Relaxed structures: P6/mmm HfB2(10-11) on Fm-3m MgO(100)

5 cells of HfB2(10-11) on 8 of MgO(100), with [01-1-1] along [01-3]; the film is strained by +2.9% and −1.4% in the plane and +0.1% along its normal. The learned potential PET-MAD placed the film on the substrate, for up to three pairs of terminations. DFT then relaxed up to 6 Å on each side of the interface, with the rest of the substrate held and the rest of the film rigid, and the same atoms of each slab alone.

The interface (60 B, 30 Hf, 72 Mg and 72 O atoms), relaxed in r2SCAN+rVV10:
234
Lattice="2.9591 5.9181 0 -8.8772 5.9181 0 0 0 44.8" pbc="T T F"
O -1.482 1.479 7.253
Mg -2.962 2.959 7.269
Mg -0.003 2.959 7.269
O -4.441 4.438 7.253
O -1.482 4.438 7.253
O 1.477 4.438 7.253
Mg -5.921 5.918 7.269
Mg -2.962 5.918 7.269
Mg -0.003 5.918 7.269
Mg 2.956 5.918 7.269
O -7.4 7.397 7.253
O -4.441 7.397 7.253
O -1.482 7.397 7.253
Mg -5.921 8.877 7.269
Mg -2.962 8.877 7.269
O -4.441 10.357 7.253
Mg -1.482 1.479 9.357
O -2.962 2.958 9.376
O -0.003 2.958 9.376
Mg -4.441 4.439 9.357
Mg -1.482 4.439 9.357
Mg 1.477 4.439 9.357
O -5.921 5.918 9.376
O -2.962 5.918 9.376
O -0.003 5.918 9.376
O 2.956 5.918 9.376
Mg -7.4 7.397 9.357
Mg -4.441 7.397 9.357
Mg -1.482 7.397 9.357
O -5.921 8.877 9.376
O -2.962 8.877 9.376
Mg -4.441 10.357 9.357
O -1.481 1.479 11.469
Mg -2.961 2.959 11.452
Mg -0.002 2.959 11.452
O -4.44 4.438 11.469
O -1.481 4.438 11.469
O 1.478 4.438 11.469
Mg -5.92 5.918 11.452
Mg -2.961 5.918 11.452
Mg -0.002 5.918 11.452
Mg 2.957 5.918 11.452
O -7.399 7.397 11.469
O -4.44 7.397 11.469
O -1.481 7.397 11.469
Mg -5.92 8.877 11.452
Mg -2.961 8.877 11.452
O -4.44 10.356 11.469
O 0 0 13.552
Mg -1.479 1.48 13.552
O -2.959 2.959 13.552
O 0 2.959 13.552
Mg -4.439 4.439 13.552
Mg -1.479 4.439 13.552
Mg 1.48 4.439 13.552
O -5.918 5.918 13.552
O -2.959 5.918 13.552
O 0 5.918 13.552
Mg -7.398 7.398 13.552
Mg -4.439 7.398 13.552
Mg -1.479 7.398 13.552
O -5.918 8.877 13.552
O -2.959 8.877 13.552
Mg -4.439 10.357 13.552
Mg 0 0 15.644
O -1.479 1.48 15.644
Mg -2.959 2.959 15.644
Mg 0 2.959 15.644
O -4.439 4.439 15.644
O -1.479 4.439 15.644
O 1.48 4.439 15.644
Mg -5.918 5.918 15.644
Mg -2.959 5.918 15.644
Mg 0 5.918 15.644
O -7.398 7.398 15.644
O -4.439 7.398 15.644
O -1.479 7.398 15.644
Mg -5.918 8.877 15.644
Mg -2.959 8.877 15.644
O -4.439 10.357 15.644
O 0 0 17.737
Mg -1.479 1.48 17.737
O -2.959 2.959 17.737
O 0 2.959 17.737
Mg -4.439 4.439 17.737
Mg -1.479 4.439 17.737
Mg 1.48 4.439 17.737
O -5.918 5.918 17.737
O -2.959 5.918 17.737
O 0 5.918 17.737
Mg -7.398 7.398 17.737
Mg -4.439 7.398 17.737
Mg -1.479 7.398 17.737
O -5.918 8.877 17.737
O -2.959 8.877 17.737
Mg -4.439 10.357 17.737
O -1.476 1.481 19.838
Mg -2.955 2.96 19.842
Mg -0.004 2.955 19.84
O -4.439 4.439 19.836
O -1.478 4.434 19.836
O 1.481 4.439 19.832
Mg -8.87 5.921 19.842
Mg -5.924 5.916 19.842
Mg -2.958 5.915 19.831
Mg 0.002 5.92 19.831
O -7.399 7.396 19.839
O -4.439 7.395 19.83
O -1.477 7.401 19.833
Mg -5.917 8.877 19.829
Mg -2.956 8.882 19.836
O -4.438 10.361 19.84
Mg -1.474 1.474 21.946
Mg -4.441 4.438 21.934
Mg -1.491 4.441 21.941
Mg 1.486 4.441 21.906
O -2.981 5.897 21.909
O 0.022 5.929 21.901
Mg -4.442 7.397 21.905
Mg -1.463 7.4 21.924
O -5.925 8.868 21.892
O -2.928 8.9 21.928
O -0.027 2.934 21.965
O -2.948 2.964 21.985
O -8.851 5.942 21.976
O -5.936 5.91 21.986
Mg -7.409 7.403 21.951
Mg -4.422 10.353 21.961
O 1.501 4.426 23.881
O -4.438 7.411 23.89
O -1.448 7.361 23.937
O -1.503 4.505 24.008
Mg 0.016 5.87 23.985
Mg -2.979 5.984 23.989
Mg -5.917 8.886 23.951
Mg -0.026 3.058 24.101
Mg -2.93 8.801 24.051
O -4.413 10.279 24.09
Mg -5.89 11.76 24.139
Mg -2.945 2.938 24.189
Mg -5.924 5.976 24.175
O -7.422 7.5 24.233
O -1.478 1.402 24.304
O -4.449 4.467 24.315
B 0.598 4.424 26.503
B -2.386 7.987 26.518
B -2.386 3.247 26.6
Hf -4.458 4.368 26.588
B -8.321 5.618 26.576
B -5.315 6.795 26.564
Hf 1.441 6.784 26.629
Hf -7.405 7.862 26.617
Hf -1.494 5.522 26.747
Hf -4.464 9.13 26.737
B -0.664 3.245 27.045
B -3.627 6.784 27.033
B -6.612 10.342 27.047
B -6.599 5.621 27.081
B -0.702 7.989 27.076
B -0.277 2.164 28.485
B -6.196 4.531 28.492
B -3.252 5.72 28.507
B -0.291 6.894 28.497
B -6.219 9.261 28.499
Hf -2.416 3.372 28.915
Hf 0.54 4.559 28.908
Hf -8.333 5.743 28.912
Hf -5.376 6.924 28.914
Hf -2.417 8.108 28.909
B -4.54 4.583 29.211
B -1.586 5.761 29.214
B 1.375 6.952 29.204
B -7.501 8.127 29.204
B -4.548 9.316 29.209
B -4.164 3.545 30.663
B -1.203 4.729 30.667
B 1.755 5.912 30.659
B -7.123 7.096 30.664
B -4.163 8.281 30.663
Hf -0.367 2.377 31.013
Hf -6.284 4.745 31.015
Hf -3.329 5.928 31.018
Hf -0.368 7.112 31.014
Hf -6.291 9.479 31.015
B -2.5 3.597 31.374
B 0.459 4.78 31.374
B -8.418 5.964 31.374
B -5.459 7.148 31.374
B -2.5 8.331 31.374
B -2.12 2.556 32.797
B 0.839 3.739 32.797
B -5.08 6.106 32.797
B -2.12 7.29 32.797
B -5.08 10.841 32.797
Hf -4.25 3.773 33.145
Hf -1.291 4.957 33.145
Hf 1.668 6.141 33.145
Hf -7.209 7.324 33.145
Hf -4.25 8.508 33.145
B -0.456 2.616 33.496
B -6.374 4.983 33.496
B -3.415 6.167 33.496
B -0.456 7.351 33.496
B -6.374 9.718 33.496
B -0.078 1.572 34.943
B -3.037 5.123 34.943
B -0.078 6.306 34.943
B -5.996 8.674 34.943
B -3.037 9.857 34.943
Hf -2.204 2.774 35.243
Hf 0.755 3.957 35.243
Hf -5.163 6.325 35.243
Hf -2.204 7.508 35.243
Hf -5.163 11.059 35.243
B -4.325 3.982 35.632
B -1.366 5.166 35.632
B 1.593 6.349 35.632
B -7.284 7.533 35.632
B -4.325 8.717 35.632
B -3.938 2.909 37.15
B -0.979 4.093 37.15
B 1.98 5.276 37.15
B -6.897 6.46 37.15
B -3.938 7.644 37.15
Hf -0.146 1.764 37.379
Hf -6.064 4.131 37.379
Hf -3.105 5.315 37.379
Hf -0.146 6.499 37.379
Hf -6.064 8.866 37.379
B -2.246 2.912 37.635
B 0.713 4.096 37.635
B -5.205 6.463 37.635
B -2.246 7.647 37.635
B -5.205 11.198 37.635

The strained slab of P6/mmm HfB2(10-11) alone (60 B and 30 Hf atoms), relaxed in r2SCAN+rVV10:
90
Lattice="2.9591 5.9181 0 -8.8772 5.9181 0 0 0 25.6" pbc="T T F"
B -2.354 3.262 7.219
B 0.605 4.446 7.219
B -8.272 5.629 7.219
B -5.313 6.813 7.219
B -2.354 7.996 7.219
Hf -4.45 4.371 7.464
Hf -1.491 5.555 7.464
Hf 1.468 6.738 7.464
Hf -7.409 7.922 7.464
Hf -4.45 9.105 7.464
B -0.668 3.259 7.737
B -6.586 5.627 7.737
B -3.627 6.81 7.737
B -0.668 7.994 7.737
B -6.586 10.361 7.737
B -0.274 2.174 9.213
B -6.192 4.541 9.213
B -3.233 5.724 9.213
B -0.274 6.908 9.213
B -6.192 9.275 9.213
Hf -2.395 3.384 9.627
Hf 0.564 4.567 9.627
Hf -8.313 5.751 9.627
Hf -5.354 6.935 9.627
Hf -2.395 8.118 9.627
B -4.525 4.587 9.925
B -1.566 5.77 9.925
B 1.393 6.954 9.925
B -7.484 8.137 9.925
B -4.525 9.321 9.925
B -4.144 3.549 11.381
B -1.185 4.732 11.381
B 1.774 5.916 11.381
B -7.103 7.099 11.381
B -4.144 8.283 11.381
Hf -0.35 2.385 11.73
Hf -6.268 4.753 11.73
Hf -3.309 5.936 11.73
Hf -0.35 7.12 11.73
Hf -6.268 9.487 11.73
B -2.48 3.601 12.091
B 0.479 4.785 12.091
B -8.398 5.968 12.091
B -5.439 7.152 12.091
B -2.48 8.336 12.091
B -2.101 2.56 13.514
B 0.858 3.743 13.514
B -5.06 6.111 13.514
B -2.101 7.294 13.514
B -5.06 10.845 13.514
Hf -4.23 3.778 13.862
Hf -1.271 4.961 13.862
Hf 1.688 6.145 13.862
Hf -7.189 7.329 13.862
Hf -4.23 8.512 13.862
B -0.437 2.62 14.214
B -6.355 4.988 14.214
B -3.396 6.171 14.214
B -0.437 7.355 14.214
B -6.355 9.722 14.214
B -0.059 1.576 15.66
B -3.018 5.127 15.66
B -0.059 6.311 15.66
B -5.977 8.678 15.66
B -3.018 9.861 15.66
Hf -2.184 2.778 15.96
Hf 0.775 3.962 15.96
Hf -5.143 6.329 15.96
Hf -2.184 7.512 15.96
Hf -5.143 11.063 15.96
B -4.306 3.986 16.349
B -1.347 5.17 16.349
B 1.612 6.354 16.349
B -7.265 7.537 16.349
B -4.306 8.721 16.349
B -3.919 2.913 17.867
B -0.96 4.097 17.867
B 1.999 5.281 17.867
B -6.878 6.464 17.867
B -3.919 7.648 17.867
Hf -0.127 1.768 18.096
Hf -6.045 4.136 18.096
Hf -3.086 5.319 18.096
Hf -0.127 6.503 18.096
Hf -6.045 8.87 18.096
B -2.227 2.916 18.352
B 0.732 4.1 18.352
B -5.186 6.467 18.352
B -2.227 7.651 18.352
B -5.186 11.202 18.352
